Relaxed structures from a DFT study of the N vacancy at the threading mixed (a+c) dislocation in GaN (P63mc)

They can include metastable forms and reference structures, such as a clean host or a free molecule. Learned potentials proposed many of the starting structures, and made any amorphous part.

The defect in the dipole's cell (Ga336N335, charge -2, net moment 1 μB), relaxed in r2SCAN:
671
Lattice="19.2073 -19.3712 2.4399 18.9034 19.3712 -3.2153 0 0 10.3674" pbc="T T T"
N 16.957 12.023 -1.854
N 21.712 9.216 -1.762
N 23.345 11.989 -1.774
N 20.177 11.989 -1.734
N 15.6 14.87 -1.693
Ga 13.661 10.209 -1.615
N 18.793 14.773 -1.605
N 21.956 14.758 -1.606
Ga 28.044 7.436 -1.488
Ga 26.452 10.154 -1.355
N 20.668 17.538 -1.386
N 17.508 17.592 -1.351
Ga 16.881 10.142 -1.284
Ga 15.335 12.973 -1.318
Ga 24.918 7.413 -1.187
Ga 23.301 10.152 -1.163
Ga 24.945 12.909 -1.167
Ga 26.637 4.693 -1.112
Ga 18.54 7.364 -1.139
Ga 21.758 7.387 -1.075
Ga 20.111 10.136 -1.135
Ga 18.578 12.902 -1.096
Ga 21.782 12.902 -1.066
Ga 20.346 4.617 -0.904
Ga 23.523 4.639 -0.929
Ga 17.263 15.712 -0.9
Ga 20.407 15.673 -0.893
Ga 28.631 2.037 -0.783
Ga 25.476 1.895 -0.695
Ga 19.132 18.462 -0.651
Ga 35.382 1.002 -0.551
Ga 32.241 1.19 -0.551
Ga 19.147 1.826 -0.612
Ga 22.31 1.862 -0.631
Ga 30.37 -0.609 -0.463
Ga 27.368 -0.839 -0.365
Ga 24.217 -0.898 -0.342
N 7.063 4.638 -0.3
N 32.572 4.777 -0.337
N 10.317 4.586 -0.156
Ga 12.857 0.558 -0.133
Ga 34.169 3.775 -0.07
N 8.839 7.39 -0.11
Ga 9.889 0.847 0.018
Ga 6.745 0.913 0.04
N 10.497 10.192 0.012
Ga 29.454 -3.606 0.065
Ga 3.588 0.921 0.073
N 12.1 7.351 0.16
Ga 16.781 -3.797 0.321
Ga 5.442 3.695 0.26
Ga 8.644 3.671 0.307
N 13.628 4.464 0.309
N 29.564 4.782 0.292
Ga 7.201 6.467 0.424
N 13.715 10.205 0.363
Ga 31.238 -6.233 0.512
Ga 11.901 3.603 0.508
N 27.985 7.459 0.452
Ga 10.422 6.426 0.589
N 15.328 7.302 0.561
N 26.409 10.176 0.59
N 12.205 -4.775 0.738
N 16.915 10.146 0.686
N 15.378 13.003 0.664
Ga 15.389 -6.587 0.844
Ga 31.198 4.062 0.751
N 26.611 4.675 0.83
N 18.567 7.344 0.827
N 24.9 7.41 0.76
Ga 12.07 9.228 0.798
N 20.117 10.14 0.823
N 23.283 10.163 0.787
N 24.9 12.941 0.782
N 10.644 -7.445 0.9
N 17.164 4.513 0.945
Ga 29.608 6.589 0.907
N 21.766 7.376 0.88
N 18.577 12.927 0.865
N 21.757 12.928 0.889
N 23.54 4.618 1.022
Ga 13.655 6.308 0.959
Ga 13.674 12.092 0.996
Ga 13.838 -9.274 1.089
N 20.384 4.588 1.056
Ga 28.019 9.263 1.079
N 17.158 15.736 1.052
N 20.349 15.709 1.062
Ga 13.844 -4.043 1.195
N 33.588 -1.562 1.153
N 28.67 1.982 1.168
Ga 15.261 9.197 1.158
N 7.555 -7.396 1.252
Ga 12.275 -6.584 1.349
N 9.234 -4.673 1.279
N 19.182 1.779 1.348
N 22.344 1.831 1.327
N 25.51 1.862 1.264
Ga 26.506 6.517 1.33
N 19.069 18.5 1.3
N 35.394 1.063 1.41
N 32.255 1.319 1.386
N 16.035 1.614 1.374
Ga 28.208 3.809 1.422
Ga 16.944 6.412 1.402
Ga 18.497 9.214 1.409
Ga 24.88 9.241 1.357
Ga 16.915 12.001 1.368
Ga 10.691 -9.247 1.517
N 6.177 -4.616 1.512
Ga 33.5 -3.392 1.543
N 30.343 -0.577 1.465
Ga 23.373 6.474 1.53
Ga 21.713 9.226 1.468
Ga 20.155 11.98 1.492
Ga 23.343 11.987 1.46
Ga 15.455 14.801 1.536
N 11.204 -1.988 1.564
N 24.239 -0.93 1.612
N 27.384 -0.874 1.584
Ga 15.682 3.487 1.645
Ga 20.185 6.457 1.556
Ga 18.727 14.747 1.622
Ga 21.921 14.744 1.625
N 8.068 -1.857 1.689
N 14.758 -1.376 1.708
N 17.905 -1.068 1.728
N 21.078 -0.968 1.657
Ga 25.149 3.72 1.689
Ga 9.167 -6.51 1.794
N 4.918 -1.837 1.779
N 12.841 0.572 1.798
Ga 18.834 3.657 1.758
Ga 22.01 3.696 1.775
Ga 20.627 17.514 1.841
Ga 10.837 -3.824 1.858
N 23.005 -3.715 1.917
N 26.201 -3.68 1.924
Ga 35.228 -0.798 1.88
N 34.144 3.864 1.864
Ga 17.46 17.54 1.876
N 19.857 -3.755 2.013
N 29.49 -3.605 2.044
Ga 32.149 -0.593 1.998
N 3.608 0.942 2.027
N 6.764 0.935 1.994
N 9.9 0.878 1.969
Ga 23.977 0.942 2.038
Ga 27.167 1.006 1.981
Ga 30.365 1.417 2.048
N 23.066 -14.726 2.126
N 24.787 -6.467 2.123
Ga 7.779 -3.712 2.146
Ga 17.686 0.819 2.121
Ga 20.814 0.909 2.08
N 19.905 -14.715 2.215
N 24.812 -11.975 2.229
N 23.249 -9.231 2.237
N 21.602 -6.492 2.171
N 28.02 -6.42 2.224
Ga 33.858 2.013 2.194
N 5.461 3.714 2.217
N 21.62 -11.982 2.27
N 26.461 -9.21 2.266
N 16.76 -3.886 2.259
Ga 4.654 -3.695 2.277
Ga 25.877 -1.804 2.34
Ga 29.059 -1.719 2.309
Ga 14.662 0.578 2.26
N 8.672 3.696 2.269
N 16.782 -14.661 2.424
N 18.466 -11.972 2.45
N 20.078 -9.251 2.358
N 18.459 -6.542 2.373
Ga 19.553 -1.888 2.438
Ga 22.711 -1.844 2.366
Ga 12.874 -1.383 2.403
Ga 9.712 -1 2.383
N 7.212 6.476 2.383
N 31.319 -6.312 2.503
Ga 16.389 -2.037 2.539
Ga 3.376 -0.923 2.518
Ga 6.538 -0.931 2.46
N 11.937 3.599 2.465
Ga 19.64 -18.436 2.574
N 16.927 -9.261 2.631
Ga 24.639 -4.593 2.622
N 31.077 3.756 2.566
N 10.455 6.436 2.556
Ga 21.482 -15.68 2.744
Ga 21.473 -4.627 2.673
Ga 27.884 -4.524 2.694
Ga 11.566 1.713 2.691
Ga 5.224 1.849 2.718
Ga 8.393 1.821 2.713
Ga 23.217 -12.909 2.847
N 15.331 -11.94 2.778
Ga 23.219 -7.377 2.815
Ga 26.419 -7.339 2.836
N 15.331 -6.566 2.782
Ga 2.065 1.85 2.764
N 29.545 6.527 2.846
N 12.109 9.212 2.771
Ga 18.349 -15.664 2.878
Ga 21.686 -10.156 2.93
Ga 24.86 -10.131 2.879
Ga 20.075 -7.413 2.945
Ga 18.376 -4.686 2.858
Ga 7.092 4.609 2.923
Ga 32.676 4.683 2.913
N 13.735 6.326 2.936
Ga 20.06 -12.916 2.956
Ga 28.069 -10.117 2.976
N 13.78 -9.246 3.029
Ga 29.664 -7.281 3.014
N 13.724 -3.788 3.017
N 27.97 9.233 3.02
N 13.708 12.104 2.971
Ga 18.543 -10.166 3.128
Ga 10.351 4.542 3.061
Ga 8.836 7.369 3.108
N 15.301 9.2 3.132
Ga 16.934 -12.889 3.206
N 12.202 -11.903 3.225
Ga 16.959 -7.443 3.243
Ga 31.187 -4.46 3.158
Ga 10.455 10.172 3.228
N 12.21 -6.533 3.288
Ga 15.312 -4.726 3.338
N 26.452 6.474 3.275
N 24.853 9.225 3.304
N 16.94 12.033 3.34
N 33.124 -3.534 3.368
N 28.109 3.72 3.362
N 16.979 6.391 3.37
Ga 12.078 7.32 3.373
N 18.515 9.215 3.373
N 21.709 9.218 3.422
N 23.342 11.991 3.41
Ga 15.407 -10.147 3.467
N 10.634 -9.214 3.458
Ga 29.704 4.729 3.537
N 20.178 6.435 3.515
N 23.34 6.444 3.482
N 20.171 11.993 3.45
N 15.503 14.913 3.5
Ga 13.829 -12.81 3.626
N 15.565 3.516 3.566
N 25.08 3.67 3.636
Ga 13.746 4.443 3.579
Ga 13.661 10.21 3.574
N 18.76 14.782 3.579
N 21.943 14.761 3.577
Ga 13.834 -7.449 3.685
N 9.106 -6.469 3.738
N 18.784 3.624 3.715
N 21.957 3.654 3.729
Ga 28.043 7.437 3.695
N 10.738 -3.741 3.793
N 35.121 -0.82 3.824
Ga 15.286 7.316 3.771
Ga 26.451 10.155 3.829
N 20.659 17.54 3.796
N 17.497 17.591 3.826
Ga 12.262 -10.115 3.89
N 32.12 -0.613 3.932
N 27.093 0.958 3.94
Ga 16.875 10.149 3.907
Ga 15.319 13.008 3.903
Ga 12.352 -4.731 3.985
N 20.757 0.859 4.034
N 23.909 0.892 3.994
N 30.305 1.307 3.989
Ga 18.538 7.367 4.047
Ga 24.916 7.415 3.997
Ga 20.108 10.139 4.049
Ga 23.3 10.154 4.021
Ga 24.943 12.91 4.017
Ga 10.708 -7.423 4.144
N 7.709 -3.664 4.092
N 17.629 0.786 4.069
N 33.844 2.079 4.14
Ga 26.632 4.698 4.072
Ga 21.757 7.389 4.109
Ga 18.571 12.91 4.089
Ga 21.778 12.905 4.119
N 4.595 -3.654 4.228
N 14.628 0.553 4.192
Ga 17.096 4.567 4.16
N 22.649 -1.894 4.32
N 25.808 -1.854 4.294
N 28.959 -1.783 4.264
N 12.824 -1.315 4.338
N 9.65 -0.953 4.342
Ga 20.344 4.619 4.28
Ga 23.521 4.641 4.254
Ga 17.192 15.714 4.268
Ga 20.387 15.675 4.29
N 19.496 -1.942 4.392
Ga 33.478 -1.794 4.408
N 6.474 -0.886 4.415
Ga 28.608 2.053 4.402
N 19.654 -18.41 4.53
Ga 7.579 -7.393 4.493
Ga 9.262 -4.694 4.523
N 16.385 -2.115 4.49
N 3.317 -0.882 4.471
Ga 25.468 1.897 4.488
Ga 19.12 18.459 4.53
N 21.406 -4.672 4.623
N 24.568 -4.635 4.577
N 27.765 -4.578 4.649
Ga 35.35 0.973 4.632
Ga 32.213 1.224 4.642
Ga 15.993 1.729 4.593
N 11.498 1.787 4.649
Ga 19.145 1.826 4.571
Ga 22.306 1.863 4.553
N 21.493 -15.66 4.697
Ga 6.165 -4.628 4.749
Ga 30.325 -0.58 4.723
N 2.009 1.888 4.717
N 5.174 1.887 4.672
N 8.345 1.864 4.668
N 18.35 -15.63 4.826
N 23.217 -12.898 4.8
N 24.85 -10.137 4.835
N 23.182 -7.4 4.768
N 26.393 -7.369 4.796
N 18.293 -4.746 4.802
Ga 11.155 -2.067 4.797
Ga 24.207 -0.896 4.841
Ga 27.35 -0.837 4.814
N 32.573 4.776 4.849
N 20.047 -12.902 4.905
N 21.661 -10.158 4.88
N 28.071 -10.14 4.938
N 20.021 -7.437 4.892
Ga 8.037 -1.885 4.916
Ga 14.732 -1.278 4.946
Ga 21.049 -0.927 4.884
N 7.06 4.634 4.883
N 29.639 -7.359 4.979
N 30.928 -4.558 4.988
Ga 4.885 -1.856 5.008
Ga 17.879 -0.994 4.951
N 10.318 4.585 5.028
N 16.904 -12.865 5.147
N 18.503 -10.168 5.072
Ga 22.97 -3.683 5.146
Ga 26.137 -3.652 5.145
Ga 12.857 0.558 5.051
Ga 34.17 3.772 5.115
N 8.835 7.381 5.073
N 16.886 -7.476 5.186
Ga 19.84 -3.712 5.247
Ga 9.888 0.847 5.201
Ga 6.742 0.912 5.224
N 10.479 10.17 5.198
Ga 18.125 -17.487 5.303
Ga 24.769 -6.443 5.35
N 15.191 -4.817 5.276
Ga 29.341 -3.606 5.284
Ga 3.581 0.918 5.257
N 12.101 7.351 5.345
Ga 23.105 -14.754 5.357
N 15.35 -10.165 5.407
Ga 21.601 -6.467 5.403
Ga 27.984 -6.402 5.435
Ga 5.44 3.692 5.444
Ga 19.959 -14.751 5.452
Ga 21.654 -11.993 5.504
Ga 24.827 -11.985 5.456
Ga 23.258 -9.223 5.467
Ga 26.451 -9.207 5.488
Ga 16.779 -3.797 5.505
Ga 8.644 3.67 5.49
N 13.635 4.463 5.497
N 29.56 4.782 5.476
N 13.715 10.22 5.549
N 13.762 -12.847 5.566
Ga 20.106 -9.242 5.595
N 13.758 -7.486 5.625
Ga 18.48 -6.511 5.614
Ga 7.198 6.462 5.609
N 27.984 7.459 5.635
Ga 16.859 -14.708 5.665
Ga 18.521 -11.989 5.689
Ga 31.186 -6.314 5.739
Ga 11.903 3.604 5.692
N 15.328 7.311 5.745
N 12.199 -10.145 5.83
Ga 10.422 6.426 5.773
N 26.409 10.175 5.774
Ga 16.976 -9.269 5.873
N 12.204 -4.775 5.922
Ga 31.194 4.064 5.935
N 24.899 7.409 5.944
N 16.903 10.18 5.874
N 15.343 13.116 5.874
Ga 15.398 -11.975 6.02
Ga 15.388 -6.587 6.028
N 26.611 4.673 6.015
N 18.562 7.355 6.011
Ga 12.069 9.233 5.979
N 20.116 10.144 6.006
N 23.283 10.162 5.971
N 18.579 12.937 6.048
N 24.901 12.94 5.966
N 10.643 -7.444 6.083
N 17.163 4.517 6.13
Ga 13.657 6.313 6.143
Ga 29.607 6.589 6.091
N 21.765 7.378 6.064
N 21.758 12.927 6.073
N 20.382 4.591 6.24
N 23.538 4.619 6.206
Ga 13.659 12.127 6.174
N 20.374 15.714 6.244
N 17.247 15.783 6.225
Ga 13.838 -9.274 6.273
Ga 15.258 9.21 6.341
Ga 28.018 9.263 6.262
N 7.554 -7.395 6.436
Ga 13.843 -4.044 6.379
N 33.545 -1.713 6.38
N 25.506 1.863 6.447
N 28.666 1.979 6.356
Ga 12.27 -11.941 6.469
Ga 12.274 -6.584 6.532
N 9.232 -4.673 6.462
N 19.18 1.781 6.532
N 22.341 1.832 6.511
Ga 26.506 6.516 6.514
Ga 24.88 9.241 6.541
Ga 16.889 12.061 6.545
N 19.108 18.519 6.483
N 30.324 -0.582 6.649
N 35.377 1.042 6.583
N 32.255 1.292 6.579
N 16.034 1.616 6.557
Ga 28.209 3.807 6.611
Ga 16.943 6.418 6.585
Ga 18.488 9.23 6.59
Ga 23.343 11.986 6.643
Ga 10.69 -9.246 6.701
N 6.172 -4.614 6.696
N 11.203 -1.988 6.748
Ga 20.182 6.462 6.739
Ga 23.371 6.475 6.714
Ga 21.711 9.227 6.652
Ga 20.152 11.982 6.674
Ga 15.444 15.108 6.709
N 21.074 -0.967 6.841
N 24.231 -0.929 6.796
N 27.367 -0.87 6.765
Ga 15.681 3.49 6.825
Ga 21.934 14.743 6.806
Ga 18.752 14.755 6.798
Ga 33.153 -3.573 6.887
N 8.066 -1.856 6.872
N 14.757 -1.375 6.892
N 17.903 -1.067 6.912
Ga 18.833 3.658 6.942
Ga 25.147 3.72 6.873
Ga 9.166 -6.509 6.978
Ga 10.836 -3.823 7.042
N 4.913 -1.836 6.962
Ga 35.19 -0.839 7.034
N 12.84 0.573 6.982
Ga 22.008 3.698 6.958
N 34.143 3.854 7.048
Ga 20.648 17.516 7.024
Ga 17.509 17.569 7.047
N 22.993 -3.715 7.101
N 26.169 -3.683 7.107
N 19.852 -3.755 7.197
N 29.372 -3.593 7.233
Ga 32.138 -0.644 7.165
N 3.604 0.942 7.211
N 6.762 0.936 7.178
N 9.899 0.879 7.152
Ga 23.974 0.943 7.222
Ga 27.163 1.008 7.166
Ga 30.369 1.399 7.233
N 18.059 -17.454 7.253
N 23.062 -14.729 7.31
N 24.777 -6.47 7.307
Ga 7.777 -3.712 7.329
Ga 17.685 0.82 7.305
Ga 20.812 0.91 7.264
N 19.899 -14.722 7.4
N 24.809 -11.98 7.412
N 23.245 -9.235 7.421
N 26.454 -9.218 7.449
N 21.597 -6.493 7.355
N 28 -6.427 7.403
N 16.758 -3.886 7.442
Ga 14.662 0.579 7.443
Ga 33.855 2 7.376
N 5.46 3.715 7.401
N 21.617 -11.985 7.454
N 20.076 -9.252 7.542
Ga 4.647 -3.694 7.46
Ga 25.867 -1.806 7.525
Ga 29.032 -1.709 7.502
N 8.671 3.698 7.452
N 16.781 -14.662 7.607
N 18.466 -11.973 7.633
N 18.457 -6.542 7.557
Ga 19.55 -1.888 7.622
Ga 22.706 -1.844 7.55
Ga 12.874 -1.382 7.587
Ga 9.711 -0.999 7.567
Ga 6.535 -0.931 7.643
N 11.938 3.6 7.649
N 7.215 6.48 7.568
N 31.248 -6.391 7.702
Ga 16.388 -2.036 7.723
Ga 3.371 -0.923 7.7
N 31.078 3.752 7.748
N 10.455 6.439 7.74
Ga 19.624 -18.448 7.759
N 16.927 -9.261 7.815
Ga 24.622 -4.596 7.808
Ga 21.477 -15.685 7.928
Ga 21.466 -4.628 7.857
Ga 27.834 -4.536 7.891
Ga 11.566 1.714 7.875
Ga 2.061 1.849 7.947
Ga 5.223 1.849 7.902
Ga 8.392 1.822 7.896
Ga 23.214 -12.912 8.031
N 15.331 -11.941 7.962
Ga 23.213 -7.38 7.999
Ga 26.408 -7.346 8.016
N 15.331 -6.567 7.966
Ga 18.374 -4.686 8.042
N 29.547 6.526 8.029
N 12.111 9.217 7.952
Ga 18.34 -15.676 8.062
Ga 20.057 -12.921 8.14
Ga 21.683 -10.159 8.114
Ga 24.855 -10.136 8.063
Ga 20.072 -7.415 8.129
Ga 31.14 -4.435 8.08
Ga 7.092 4.612 8.107
Ga 32.677 4.678 8.094
N 13.734 6.328 8.119
Ga 28.06 -10.13 8.162
N 13.78 -9.246 8.213
Ga 29.631 -7.31 8.214
N 13.724 -3.788 8.201
Ga 10.35 4.544 8.244
N 27.971 9.232 8.204
N 13.721 12.102 8.153
Ga 18.542 -10.167 8.312
Ga 8.839 7.377 8.293
N 15.303 9.199 8.316
Ga 16.934 -12.891 8.39
N 12.202 -11.904 8.409
Ga 16.958 -7.444 8.427
Ga 10.468 10.193 8.413
N 12.21 -6.533 8.472
Ga 15.312 -4.726 8.521
N 26.454 6.471 8.459
N 24.855 9.223 8.488
N 10.634 -9.215 8.642
N 28.117 3.712 8.551
N 16.979 6.391 8.553
Ga 12.077 7.323 8.556
N 18.52 9.211 8.553
Ga 15.407 -10.148 8.65
N 15.562 3.519 8.747
Ga 29.708 4.728 8.721
N 20.18 6.434 8.698
N 23.342 6.443 8.665
Ga 13.829 -12.81 8.81
N 25.084 3.668 8.82
Ga 13.741 4.444 8.761
Ga 13.834 -7.45 8.869
N 9.106 -6.469 8.921
N 18.784 3.624 8.899
N 21.959 3.654 8.912
N 10.74 -3.742 8.977
N 35.211 -0.746 8.977
Ga 15.286 7.314 8.954
Ga 12.262 -10.116 9.074
N 32.169 -0.683 9.097
N 27.105 0.955 9.126
Ga 12.352 -4.731 9.168
N 20.76 0.859 9.218
N 23.916 0.891 9.178
N 30.334 1.276 9.174
Ga 10.708 -7.424 9.328
N 7.712 -3.664 9.275
N 17.629 0.787 9.253
N 33.854 2.077 9.325
Ga 17.095 4.567 9.343
N 4.605 -3.654 9.41
N 14.628 0.554 9.376
N 22.656 -1.894 9.505
N 25.823 -1.854 9.481
N 28.98 -1.78 9.456
N 12.825 -1.315 9.522
N 9.652 -0.952 9.525
N 19.5 -1.942 9.576
Ga 33.642 -1.776 9.556
N 6.48 -0.885 9.598
N 19.648 -18.413 9.712
Ga 7.58 -7.394 9.676
Ga 9.264 -4.695 9.706
N 16.386 -2.114 9.673
N 3.332 -0.878 9.654
N 21.414 -4.67 9.808
N 24.59 -4.63 9.766
Ga 15.993 1.73 9.777
N 11.499 1.787 9.833
N 21.492 -15.661 9.88
Ga 6.17 -4.629 9.932
N 27.823 -4.57 9.855
N 2.021 1.896 9.899
N 5.179 1.889 9.855
N 8.348 1.865 9.852
N 18.345 -15.639 10.009
N 23.218 -12.897 9.984
N 24.853 -10.135 10.019
N 23.187 -7.398 9.953
N 26.402 -7.363 9.98
N 18.296 -4.745 9.986
N 31.12 -4.456 10.036
Ga 11.157 -2.067 9.981
N 20.046 -12.904 10.088
N 21.662 -10.158 10.064
N 28.079 -10.128 10.126
N 20.023 -7.437 10.076
Ga 8.041 -1.885 10.1
Ga 14.733 -1.278 10.13
Ga 17.881 -0.993 10.134
Ga 21.054 -0.928 10.068
N 29.663 -7.321 10.184
Ga 4.894 -1.856 10.191
N 16.903 -12.869 10.331
N 18.503 -10.169 10.256
Ga 22.982 -3.683 10.33
Ga 26.169 -3.65 10.333
N 16.888 -7.476 10.369
Ga 19.844 -3.711 10.431
Ga 18.111 -17.5 10.481
Ga 23.104 -14.753 10.54
Ga 24.775 -6.442 10.534
N 15.193 -4.817 10.46
Ga 19.955 -14.755 10.634
Ga 24.828 -11.983 10.64
N 15.35 -10.166 10.591
Ga 21.604 -6.466 10.588
Ga 27.992 -6.396 10.627
N 13.763 -12.85 10.749
Ga 21.653 -11.993 10.687
Ga 23.26 -9.221 10.651
Ga 26.455 -9.202 10.673
Ga 16.858 -14.713 10.848
Ga 20.107 -9.242 10.779
N 13.759 -7.487 10.808
Ga 18.482 -6.511 10.797
Ga 18.52 -11.991 10.872
N 12.2 -10.146 11.013
Ga 16.976 -9.269 11.057
Ga 15.398 -11.976 11.204
Ga 12.271 -11.942 11.652
N 18.081 -17.434 12.434
